Relaxed structures: Pnma Sr3GeO(010) on P3221 SiO2(01-11)

2 cells of Sr3GeO(010) on 3 of SiO2(01-11), with [101] along [10-1-1]; the film is strained by +2.7% and −4.0% in the plane and +0.8% along its normal. The learned potential PET-MAD placed the film on the substrate, for up to three pairs of terminations. DFT then relaxed up to 6 Å on each side of the interface, with the rest of the substrate held and the rest of the film rigid, and the same atoms of each slab alone.

The interface (20 Ge, 128 O, 54 Si and 60 Sr atoms), relaxed in r2SCAN+rVV10:
262
Lattice="7.311 6.8404 0 -7.311 6.8404 0 0 0 60.48" pbc="T T F"
O -1.329 5.478 7.813
O 3.545 5.478 7.813
O 1.108 12.318 7.813
O -3.066 3.472 8.612
O 1.808 3.472 8.612
O -0.629 10.313 8.612
Si -2.143 4.816 8.927
Si 2.731 4.816 8.927
Si 0.294 11.656 8.927
O -0.113 1.616 9.077
O -2.55 8.456 9.077
O 2.324 8.456 9.077
Si 1.31 2.265 9.498
Si -1.127 9.106 9.498
Si 3.747 9.106 9.498
O -5.008 7.83 9.626
O -0.134 7.83 9.626
O 4.74 7.83 9.626
O -3.228 5.864 9.716
O 1.646 5.864 9.716
O -0.791 12.705 9.716
Si -3.504 7.403 9.783
Si 1.37 7.403 9.783
Si 6.244 7.403 9.783
O -1.294 4.306 10.285
O 3.58 4.306 10.285
O 1.143 11.146 10.285
O 1.1 2.708 11.058
O -1.337 9.549 11.058
O 3.537 9.549 11.058
O -0.722 0.84 11.729
O -3.159 7.68 11.729
O 1.715 7.68 11.729
Si -1.28 4.703 11.816
Si 3.594 4.703 11.816
Si 1.157 11.543 11.816
O -5.162 5.973 12.1
O -0.288 5.973 12.1
O 4.586 5.973 12.1
Si 0.173 2.236 12.25
Si -2.264 9.077 12.25
Si 2.61 9.077 12.25
O -2.695 5.136 12.451
O 2.179 5.136 12.451
O -0.258 11.976 12.451
O -0.857 3.386 12.679
Si -3.714 6.329 12.671
Si 1.16 6.329 12.671
Si 6.034 6.329 12.671
O -3.294 10.226 12.679
O 1.58 10.226 12.679
O 1.107 1.922 13.506
O -1.33 8.762 13.506
O 3.544 8.762 13.506
O -3.767 6.646 14.246
O 1.107 6.646 14.246
O 5.981 6.646 14.246
Si 1.132 2.183 15.101
Si -1.305 9.024 15.101
Si 3.569 9.024 15.101
O -0.762 5.115 15.25
O 4.112 5.115 15.25
O 1.675 11.955 15.25
O -2.782 3.445 15.422
O 2.092 3.444 15.422
O -0.345 10.285 15.422
Si -4.701 6.402 15.537
Si 0.173 6.402 15.537
Si 5.047 6.402 15.537
O -0.345 2.519 15.652
O -2.782 9.36 15.652
O 2.092 9.36 15.652
O -5.636 7.689 15.824
O -0.762 7.689 15.824
O 4.112 7.689 15.824
Si -1.305 3.78 15.973
Si 3.569 3.78 15.973
Si 1.132 10.621 15.973
O -3.767 6.158 16.827
O 1.107 6.158 16.827
O 5.981 6.158 16.827
O -1.33 4.042 17.568
O 3.544 4.042 17.568
O 1.107 10.882 17.568
Si -3.742 6.419 18.423
Si 1.132 6.419 18.423
Si 6.006 6.419 18.423
O 1.675 2.51 18.571
O -0.762 9.351 18.571
O 4.112 9.351 18.571
O -0.345 0.84 18.744
O -2.782 7.68 18.744
O 2.092 7.68 18.744
Si -2.264 3.797 18.859
Si 2.61 3.797 18.859
Si 0.173 10.638 18.859
O -5.219 6.755 18.974
O -0.345 6.755 18.974
O 4.529 6.755 18.974
O -3.199 5.085 19.146
O 1.675 5.085 19.146
O -0.762 11.925 19.146
Si 1.132 1.176 19.294
Si -1.305 8.016 19.294
Si 3.569 8.016 19.294
O -1.33 3.553 20.149
O 3.544 3.553 20.149
O 1.107 10.393 20.149
O 1.107 1.437 20.89
O -1.33 8.277 20.89
O 3.544 8.277 20.89
Si -1.261 3.843 21.739
Si 3.583 3.837 21.745
Si 1.177 10.697 21.741
O 6.503 6.796 21.885
O -0.315 5.135 21.981
O -5.14 5.089 22.091
O 4.558 5.082 22.093
O 1.737 6.781 22.114
Si 0.179 1.199 22.183
O -3.109 6.745 22.177
Si -2.209 8.083 22.232
Si 2.662 8.094 22.21
O 2.103 4.172 22.279
O -0.294 11.053 22.292
O -2.721 4.144 22.35
O -0.656 2.546 22.491
O -3.201 9.334 22.457
O 1.707 9.366 22.481
Si -1.279 12.287 22.638
Si 1.126 5.396 22.665
Si -3.695 5.363 22.772
O 3.787 8.006 23.357
O -6.232 7.67 23.477
O -1.192 8.041 23.488
O 6.082 5.7 24.244
O 0.945 5.463 24.256
O -3.781 5.419 24.388
Si 3.882 8.319 24.918
Si 1.273 1.268 25.011
O 4.034 4.337 25.022
O 2.224 2.553 25.064
Si -1.179 8.227 25.084
O -2.38 2.614 25.329
Si 5.058 5.5 25.496
O 2.424 8.702 25.489
O -0.101 9.354 25.525
O 4.224 6.907 25.647
Si 0.283 5.523 25.717
O -0.813 6.781 25.746
O -2.629 8.651 25.689
O -0.101 1.526 25.815
Si -3.742 9.869 25.838
Si -4.393 5.518 25.888
O -5.338 6.909 25.895
O -0.454 4.13 26.137
O 1.75 11.204 26.08
Si 1.333 9.64 26.258
Si -1.19 2.66 26.503
O 1.306 5.861 26.886
O -1.654 12.026 26.93
O -3.4 5.673 27.115
O 3.261 3.23 27.396
Sr 0.179 13.268 27.706
O 1.305 9.098 27.762
Sr 3.1 7.348 27.864
Sr -0.305 7.312 28.272
Sr 1.138 3.891 28.439
Sr -3.975 7.812 28.35
Ge -1.512 2.051 28.78
Sr 4.815 4.563 29.216
Sr -2.832 4.819 29.432
Sr 1.207 9.563 30.233
Ge -5.644 5.675 30.305
Ge 1.793 6.026 30.367
Ge -1.947 8.769 30.36
Sr -0.209 0.453 32.085
Sr -0.274 7.178 32.449
Sr -3.939 7.513 32.362
Sr 3.422 7.515 32.492
Sr 3.064 4.093 32.725
O 5.107 5.776 32.724
O 1.437 9.153 32.692
O 1.367 2.231 32.788
O -2.247 5.619 32.778
Sr -0.49 3.858 32.945
Sr -0.64 10.719 32.959
Sr -4.286 4.232 33.089
Sr 1.516 1.915 35.185
Ge -2.443 2.36 35.185
Ge 1.211 5.634 35.186
Sr -2.14 6.074 35.186
Sr 5.171 6.074 35.186
Sr 1.516 8.755 35.185
Ge -2.443 9.2 35.185
Ge 1.211 12.475 35.186
Sr -0.626 3.78 37.42
Sr -4.288 4.217 37.419
Sr 3.023 4.217 37.419
Sr -0.626 10.62 37.42
O 1.438 2.286 37.722
O -2.217 5.708 37.723
O 5.094 5.708 37.723
O 1.438 9.127 37.722
Sr -0.15 0.357 38.024
Sr -0.15 7.198 38.024
Sr -3.801 7.639 38.022
Sr 3.51 7.639 38.022
Ge -1.988 2.211 40.258
Sr 1.36 2.657 40.259
Sr -2.299 5.334 40.259
Sr 5.012 5.334 40.259
Ge -5.646 5.782 40.259
Ge 1.665 5.782 40.259
Ge -1.988 9.052 40.258
Sr 1.36 9.497 40.259
Sr -0.153 0.359 42.493
Sr -0.153 7.2 42.493
Sr -3.804 7.637 42.494
Sr 3.507 7.637 42.494
O 1.438 2.287 42.794
O -2.217 5.708 42.794
O 5.094 5.708 42.794
O 1.438 9.127 42.794
Sr -0.627 3.781 43.096
Sr -4.289 4.217 43.098
Sr 3.022 4.217 43.098
Sr -0.627 10.622 43.096
Sr 1.516 1.915 45.331
Ge -2.443 2.36 45.331
Ge 1.211 5.634 45.332
Sr -2.14 6.074 45.331
Sr 5.171 6.074 45.331
Sr 1.516 8.755 45.331
Ge -2.443 9.2 45.331
Ge 1.211 12.475 45.332
Sr -0.635 3.729 47.532
Sr -4.333 4.258 47.538
Sr 2.978 4.258 47.538
Sr -0.635 10.57 47.532
O 1.446 2.332 47.829
O 1.446 9.173 47.829
O -2.203 5.655 47.893
O 5.108 5.655 47.893
Sr -0.087 0.355 48.243
Sr -0.087 7.196 48.243
Sr -3.78 7.698 48.216
Sr 3.531 7.698 48.216
Ge -1.874 2.097 50.367
Sr -2.366 5.138 50.364
Sr 4.945 5.138 50.364
Ge -5.457 5.962 50.351
Ge 1.854 5.962 50.351
Ge -1.874 8.938 50.367
Sr 1.302 2.986 50.624
Sr 1.302 9.826 50.624
Sr -0.016 0.441 52.496
Sr -0.016 7.282 52.496
Sr -3.825 7.825 52.547
Sr 3.486 7.825 52.547
O 1.543 1.962 52.709
O 1.543 8.802 52.709

The strained slab of Pnma Sr3GeO(010) alone (20 Ge, 20 O and 60 Sr atoms), relaxed in r2SCAN+rVV10:
100
Lattice="7.311 6.8404 0 -7.311 6.8404 0 0 0 38.4" pbc="T T F"
Sr -5.748 6.553 6.66
O 1.777 8.842 6.831
O 1.811 1.88 6.862
Sr 0.147 7.345 6.961
Sr 3.819 7.997 6.994
Sr -3.77 10.113 6.954
Sr 0.89 2.506 8.944
Ge 2.067 5.678 8.988
Sr 1.513 9.69 9.021
Ge -1.786 8.935 9.127
Sr -2.513 5.445 9.152
Sr 5.457 5.465 9.28
Ge -2.179 2.368 9.515
Ge -5.797 5.864 9.597
Sr -0.069 7.182 11.244
Sr 3.461 7.589 11.446
Sr -3.817 7.723 11.376
O -2.205 5.767 11.647
Sr -0.181 0.472 11.659
O 5.162 5.688 11.723
O 1.467 9.09 11.739
O 1.424 2.347 11.763
Sr 3.047 4.21 11.873
Sr -0.62 3.831 12.019
Sr -4.236 4.199 12.005
Sr -0.53 10.598 12.02
Sr 1.548 1.928 14.242
Ge -2.411 2.374 14.242
Ge 1.243 5.648 14.243
Sr -2.107 6.088 14.242
Sr 5.204 6.088 14.242
Sr 1.548 8.769 14.242
Ge -2.411 9.214 14.242
Ge 1.243 12.488 14.243
Sr -0.594 3.793 16.476
Sr -4.256 4.231 16.476
Sr 3.055 4.231 16.476
Sr -0.594 10.634 16.476
O 1.47 2.3 16.778
O -2.185 5.721 16.779
O 5.126 5.721 16.779
O 1.47 9.14 16.778
Sr -0.118 0.371 17.081
Sr -0.118 7.211 17.081
Sr -3.769 7.652 17.079
Sr 3.542 7.652 17.079
Ge -1.956 2.224 19.315
Sr 1.392 2.67 19.315
Sr -2.266 5.348 19.315
Sr 5.045 5.348 19.315
Ge -5.614 5.796 19.315
Ge 1.697 5.796 19.315
Ge -1.956 9.065 19.315
Sr 1.392 9.511 19.315
Sr -0.121 0.373 21.55
Sr -0.121 7.213 21.55
Sr -3.772 7.651 21.551
Sr 3.539 7.651 21.551
O 1.47 2.3 21.85
O -2.185 5.721 21.851
O 5.126 5.721 21.851
O 1.47 9.14 21.85
Sr -0.595 3.795 22.153
Sr -4.257 4.231 22.154
Sr 3.054 4.231 22.154
Sr -0.595 10.635 22.153
Sr 1.548 1.928 24.387
Ge -2.411 2.374 24.387
Ge 1.243 5.648 24.388
Sr -2.107 6.088 24.387
Sr 5.204 6.088 24.387
Sr 1.548 8.769 24.387
Ge -2.411 9.214 24.387
Ge 1.243 12.488 24.388
Sr -0.603 3.743 26.589
Sr -4.301 4.271 26.594
Sr 3.01 4.271 26.594
Sr -0.603 10.583 26.589
O 1.478 2.346 26.885
O -2.171 5.669 26.95
O 5.14 5.669 26.95
O 1.478 9.186 26.885
Sr -0.055 0.369 27.299
Sr -0.055 7.209 27.299
Sr -3.747 7.712 27.272
Sr 3.564 7.712 27.272
Ge -1.842 2.111 29.423
Sr -2.334 5.151 29.42
Sr 4.977 5.151 29.42
Ge -5.425 5.976 29.407
Ge 1.886 5.976 29.407
Ge -1.842 8.951 29.423
Sr 1.334 2.999 29.681
Sr 1.334 9.839 29.681
Sr 0.016 0.455 31.553
Sr 0.016 7.295 31.553
Sr -3.793 7.838 31.604
Sr 3.518 7.838 31.604
O 1.575 1.975 31.765
O 1.575 8.815 31.765
